Relaxed structures from a DFT study of gaseous Si(SiH3)2; name: bis(silyl)silicon

They can include metastable forms and fragments. An ion may have rearranged or come apart. Learned potentials proposed many of the starting structures.

The neutral form of Si(SiH3)2 (6 H and 3 Si atoms, singlet), relaxed in ωB97X-D3(BJ):
9
pbc="F F F"
Si -0.94 -1.185 -0.9
Si -0.284 1.048 -1.205
H -0.108 1.851 0.034
H 1.06 0.849 -1.827
H -1.12 1.829 -2.154
Si 0.217 -1.132 1.143
H -0.838 -0.569 2.038
H 1.399 -0.232 1.195
H 0.615 -2.46 1.677

The cation of Si(SiH3)2 (6 H and 3 Si atoms, charge +1, doublet), relaxed in ωB97X-D3(BJ):
9
pbc="F F F"
Si -0.599 -0.741 -0.56
Si -0.353 1.411 -1.508
H -0.724 2.307 -0.392
H 1.095 1.415 -1.813
H -1.226 1.503 -2.689
Si 0.346 -1.423 1.498
H -0.441 -0.598 2.441
H 1.757 -1 1.379
H 0.146 -2.873 1.644

The anion of Si(SiH3)2 (6 H and 3 Si atoms, charge -1, doublet), relaxed in ωB97X-D3(BJ):
9
pbc="F F F"
Si 1.26 1.224 0.38
Si 0.752 -0.158 -1.427
H -0.588 0.066 -2.076
H 1.707 -0.036 -2.586
H 0.749 -1.64 -1.155
Si -0.587 0.318 1.477
H -1.92 0.502 0.801
H -0.544 -1.165 1.735
H -0.828 0.888 2.851
